Relaxed structures: P6422 TaSi2(0001) on P42/ncm AuI(001)

7 cells of TaSi2(0001) on 8 of AuI(001), with [1-100] along [100]; the film is strained by +3.6% and +2.5% in the plane and −1.0% along its normal. The learned potential PET-MAD placed the film on the substrate, for up to three pairs of terminations. DFT then relaxed up to 6 Å on each side of the interface, with the rest of the substrate held and the rest of the film rigid, and the same atoms of each slab alone.

The interface (48 Au, 48 I, 84 Si and 42 Ta atoms), relaxed in r2SCAN+rVV10:
222
Lattice="-8.5554 0 0 -4.2777 -17.1108 0 0 0 46.08" pbc="T T F"
I -8.555 -14.968 7.035
I -4.277 -14.968 7.035
I -8.555 -10.69 7.035
I -4.277 -10.69 7.035
I -8.555 -6.413 7.035
I -4.277 -6.413 7.035
I -8.555 -2.135 7.035
I -4.277 -2.135 7.035
Au -11.767 -16.039 9.199
Au -7.489 -16.039 9.199
Au -9.621 -13.901 9.2
Au -5.343 -13.901 9.2
Au -7.489 -11.761 9.199
Au -3.212 -11.761 9.199
Au -9.621 -9.623 9.2
Au -5.343 -9.623 9.2
Au -7.489 -7.484 9.199
Au -3.212 -7.484 9.199
Au -9.621 -5.345 9.2
Au -5.343 -5.345 9.2
Au -7.489 -3.206 9.199
Au -3.212 -3.206 9.199
Au -5.343 -1.068 9.2
Au -1.066 -1.068 9.2
I -10.694 -12.833 11.36
I -6.417 -12.833 11.36
I -6.417 -8.555 11.36
I -2.139 -8.555 11.36
I -6.417 -4.278 11.36
I -2.139 -4.278 11.36
I -6.417 0 11.36
I -2.139 0 11.36
I -8.555 -14.972 14.068
I -4.278 -14.972 14.068
I -8.555 -10.694 14.068
I -4.278 -10.694 14.068
I -8.555 -6.417 14.068
I -4.278 -6.417 14.068
I -8.555 -2.139 14.068
I -4.278 -2.139 14.068
Au -9.625 -16.041 16.214
Au -5.347 -16.041 16.214
Au -11.764 -13.902 16.214
Au -7.486 -13.902 16.214
Au -9.625 -11.764 16.214
Au -5.347 -11.764 16.214
Au -7.486 -9.625 16.214
Au -3.208 -9.625 16.214
Au -9.625 -7.486 16.214
Au -5.347 -7.486 16.214
Au -7.486 -5.347 16.214
Au -3.208 -5.347 16.214
Au -5.347 -3.208 16.214
Au -1.069 -3.208 16.214
Au -7.486 -1.069 16.214
Au -3.208 -1.069 16.214
I -10.694 -12.833 18.36
I -6.417 -12.833 18.36
I -6.417 -8.555 18.36
I -2.139 -8.555 18.36
I -6.417 -4.278 18.36
I -2.139 -4.278 18.36
I -6.417 0 18.36
I -2.139 0 18.36
I -8.746 -6.216 20.831
I -8.764 -15.295 21.035
I -4.764 -14.743 21.022
I -8.399 -1.692 21.007
I -3.828 -2.319 21.088
I -8.568 -10.544 21.735
I -4.156 -6.776 21.663
I -4.135 -10.839 21.833
Au -7.761 -8.083 22.508
Au -5.106 -4.367 22.669
Au -7.73 -3.574 22.812
Au -11.39 -12.903 22.941
Au -7.715 -16.611 23.189
Au -12.096 -15.618 23.169
Au -2.359 -3.364 23.155
Au -5.453 -1.67 23.166
Au -0.889 -0.929 23.315
Au -9.017 -14.072 23.393
Au -9.648 -5.801 23.359
Au -6.15 -14.346 23.466
Au -7.211 -11.739 23.607
Au -5.481 -9.404 23.654
Au -2.998 -7.941 23.735
Au -6.899 -5.805 24.021
I -10.775 -17.078 24.893
I -10.406 -9.617 25.426
I -5.478 -12.422 25.517
I -2.712 -5.026 25.462
I -2.417 -0.608 25.511
I -6.757 -7.964 25.591
I -9.887 -13.347 25.82
I -7.582 -3.285 26.101
Si -9.375 -17.052 28.223
Si -11.931 -16.958 28.24
Si -4.656 -14.698 28.218
Si -3.562 -7.219 28.236
Si -3.545 -2.484 28.24
Ta -6.105 -17.008 28.332
Si -7.244 -14.633 28.283
Ta -6.144 -12.159 28.324
Si -3.479 -12.156 28.31
Si -9.447 -12.043 28.313
Si -7.227 -9.801 28.312
Si -4.71 -9.764 28.259
Ta -10.644 -9.719 28.285
Si -9.523 -7.235 28.325
Si -7.537 -4.991 28.295
Ta -2.107 -4.877 28.349
Si -4.811 -4.849 28.294
Ta -6.145 -2.364 28.341
Si -1.039 -2.401 28.323
Ta -10.576 -14.616 28.366
Ta -6.209 -7.267 28.356
Si -7.041 -15.853 30.437
Si -9.677 -15.824 30.419
Ta -8.393 -13.374 30.369
Si -5.415 -13.393 30.442
Si -7.056 -10.987 30.447
Si -9.733 -10.867 30.45
Ta -8.373 -8.5 30.38
Si -2.803 -8.49 30.437
Ta -8.407 -3.625 30.383
Si -5.431 -3.611 30.442
Si -7.053 -1.157 30.404
Ta -4.091 -15.835 30.538
Si -11.341 -13.385 30.464
Ta -4.116 -10.947 30.538
Si -5.424 -8.493 30.454
Si -7.036 -6.096 30.475
Si -9.731 -6.026 30.456
Ta -4.109 -6.043 30.526
Si -2.772 -3.613 30.468
Ta -4.083 -1.138 30.46
Si -1.143 -1.116 30.485
Ta -10.521 -17.048 32.606
Si -7.714 -16.973 32.626
Si -9.052 -14.66 32.594
Ta -6.232 -14.617 32.621
Si -11.973 -14.516 32.635
Si -4.784 -12.255 32.636
Ta -10.52 -12.143 32.618
Si -7.725 -12.114 32.605
Si -9.039 -9.767 32.606
Ta -6.239 -9.73 32.615
Si -3.425 -9.623 32.635
Si -4.784 -7.363 32.636
Ta -1.973 -7.264 32.623
Si -7.725 -7.215 32.603
Si -9.041 -4.882 32.611
Ta -6.246 -4.828 32.619
Si -3.438 -4.741 32.642
Si -4.779 -2.451 32.608
Ta -1.975 -2.375 32.627
Si -7.702 -2.325 32.59
Si -0.49 -0.018 32.646
Si -11.973 -17.096 34.781
Si -9.064 -16.999 34.778
Ta -6.243 -17.049 34.783
Si -7.695 -14.652 34.781
Ta -10.521 -14.605 34.783
Si -4.787 -14.555 34.778
Ta -6.243 -12.161 34.783
Si -3.418 -12.207 34.781
Si -9.064 -12.11 34.778
Si -7.695 -9.763 34.781
Ta -10.521 -9.716 34.783
Si -4.787 -9.666 34.778
Ta -6.243 -7.272 34.783
Si -3.418 -7.318 34.781
Si -9.064 -7.222 34.778
Si -7.695 -4.874 34.781
Si -4.787 -4.777 34.778
Ta -1.966 -4.827 34.783
Ta -6.243 -2.383 34.783
Si -3.418 -2.429 34.781
Si -9.064 -2.333 34.778
Si -9.734 -15.824 36.926
Si -7.028 -15.83 36.931
Ta -4.104 -15.828 36.935
Si -11.306 -13.385 36.931
Ta -8.382 -13.383 36.935
Si -5.457 -13.38 36.926
Si -9.734 -10.935 36.926
Si -7.028 -10.941 36.931
Ta -4.104 -10.939 36.935
Ta -8.382 -8.495 36.935
Si -5.457 -8.491 36.926
Si -2.75 -8.497 36.931
Si -7.028 -6.052 36.931
Ta -4.104 -6.05 36.935
Si -9.734 -6.046 36.926
Ta -8.382 -3.606 36.935
Si -5.457 -3.602 36.926
Si -2.75 -3.608 36.931
Si -7.028 -1.163 36.931
Ta -4.104 -1.161 36.935
Si -1.179 -1.157 36.926
Ta -10.515 -17.047 38.982
Ta -6.237 -14.602 38.982
Ta -10.515 -12.158 38.982
Ta -6.237 -9.714 38.982
Ta -1.959 -7.269 38.982
Ta -6.237 -4.825 38.982
Ta -1.959 -2.381 38.982
Si -4.885 -17.091 39.1
Si -7.589 -17.007 39.099
Si -11.866 -14.563 39.099
Si -9.163 -14.647 39.1
Si -4.885 -12.203 39.1
Si -7.589 -12.118 39.099
Si -9.163 -9.758 39.1
Si -3.311 -9.674 39.099
Si -4.885 -7.314 39.1
Si -7.589 -7.23 39.099
Si -9.163 -4.87 39.1
Si -3.311 -4.785 39.099
Si -4.885 -2.425 39.1
Si -7.589 -2.341 39.099

The strained slab of P6422 TaSi2(0001) alone (84 Si and 42 Ta atoms), relaxed in r2SCAN+rVV10:
126
Lattice="-8.5554 0 0 -4.2777 -17.1108 0 0 0 24" pbc="T T F"
Si -9.639 -12.188 6.448
Si -9.606 -7.278 6.447
Si -7.114 -4.766 6.437
Si -11.857 -17.097 6.524
Si -9.292 -16.94 6.5
Si -7.171 -14.562 6.514
Si -4.737 -14.566 6.525
Si -3.525 -12.073 6.523
Si -7.169 -9.661 6.452
Si -4.712 -9.709 6.544
Si -3.496 -7.239 6.547
Si -4.675 -4.875 6.517
Si -3.45 -2.434 6.535
Si -0.996 -2.353 6.532
Ta -6.247 -17.027 6.697
Ta -10.669 -14.636 6.705
Ta -6.147 -12.093 6.71
Ta -10.629 -9.739 6.703
Ta -6.125 -7.207 6.698
Ta -2.05 -4.837 6.71
Ta -6.11 -2.307 6.71
Si -9.691 -15.783 8.724
Si -7.094 -15.819 8.744
Ta -8.375 -13.362 8.675
Si -11.346 -13.327 8.749
Si -9.67 -10.933 8.701
Si -7.104 -10.902 8.704
Ta -8.385 -8.471 8.674
Si -9.66 -6.036 8.706
Si -7.092 -6.012 8.699
Ta -8.384 -3.579 8.671
Si -5.418 -3.616 8.745
Si -7.083 -1.155 8.726
Ta -4.165 -1.136 8.74
Ta -4.062 -15.806 8.767
Si -5.436 -13.386 8.766
Ta -4.112 -10.919 8.821
Si -5.431 -8.482 8.767
Si -2.774 -8.46 8.768
Ta -4.102 -6.027 8.825
Si -2.782 -3.568 8.772
Si -1.131 -1.123 8.755
Si -4.781 -17.092 10.918
Ta -10.524 -17.027 10.9
Si -7.711 -16.972 10.912
Si -9.06 -14.626 10.891
Ta -6.246 -14.6 10.923
Si -11.978 -14.503 10.912
Si -4.795 -12.226 10.929
Ta -10.526 -12.122 10.915
Si -7.715 -12.088 10.888
Si -9.056 -9.744 10.886
Ta -6.245 -9.71 10.916
Si -3.42 -9.608 10.925
Si -4.792 -7.336 10.927
Si -7.709 -7.198 10.884
Ta -1.967 -7.231 10.916
Si -9.051 -4.852 10.891
Ta -6.242 -4.818 10.913
Si -3.419 -4.72 10.931
Si -4.79 -2.434 10.908
Si -7.709 -2.315 10.889
Ta -1.967 -2.349 10.927
Si -11.976 -17.074 13.075
Si -9.067 -16.977 13.072
Ta -6.246 -17.028 13.078
Ta -10.524 -14.583 13.078
Si -7.698 -14.63 13.075
Si -4.789 -14.533 13.072
Si -3.421 -12.185 13.075
Si -9.067 -12.089 13.072
Ta -6.246 -12.139 13.078
Ta -10.524 -9.694 13.078
Si -7.698 -9.741 13.075
Si -4.789 -9.644 13.072
Si -3.42 -7.296 13.075
Si -9.067 -7.2 13.072
Ta -6.246 -7.25 13.078
Si -7.698 -4.852 13.075
Si -4.789 -4.755 13.072
Ta -1.968 -4.806 13.078
Ta -6.246 -2.361 13.078
Si -3.421 -2.408 13.075
Si -9.067 -2.311 13.072
Si -9.737 -15.802 15.22
Si -7.031 -15.808 15.225
Ta -4.107 -15.806 15.229
Si -11.309 -13.364 15.225
Ta -8.385 -13.361 15.229
Si -5.46 -13.358 15.22
Si -9.737 -10.913 15.22
Si -7.031 -10.919 15.225
Ta -4.107 -10.917 15.229
Ta -8.385 -8.473 15.229
Si -5.46 -8.469 15.22
Si -2.753 -8.475 15.225
Si -9.737 -6.024 15.22
Si -7.031 -6.03 15.225
Ta -4.107 -6.028 15.229
Ta -8.385 -3.584 15.229
Si -5.46 -3.58 15.22
Si -2.753 -3.586 15.225
Si -7.031 -1.142 15.225
Ta -4.107 -1.139 15.229
Si -1.182 -1.136 15.22
Ta -10.518 -17.025 17.276
Ta -6.24 -14.581 17.276
Ta -10.518 -12.136 17.276
Ta -6.24 -9.692 17.276
Ta -1.962 -7.247 17.276
Ta -6.24 -4.803 17.276
Ta -1.962 -2.359 17.276
Si -4.888 -17.07 17.394
Si -7.591 -16.985 17.393
Si -9.166 -14.625 17.394
Si -11.869 -14.541 17.393
Si -4.888 -12.181 17.394
Si -7.591 -12.097 17.393
Si -9.166 -9.736 17.394
Si -3.314 -9.652 17.393
Si -4.888 -7.292 17.394
Si -7.591 -7.208 17.393
Si -9.166 -4.848 17.394
Si -3.314 -4.763 17.393
Si -4.888 -2.403 17.394
Si -7.591 -2.319 17.393
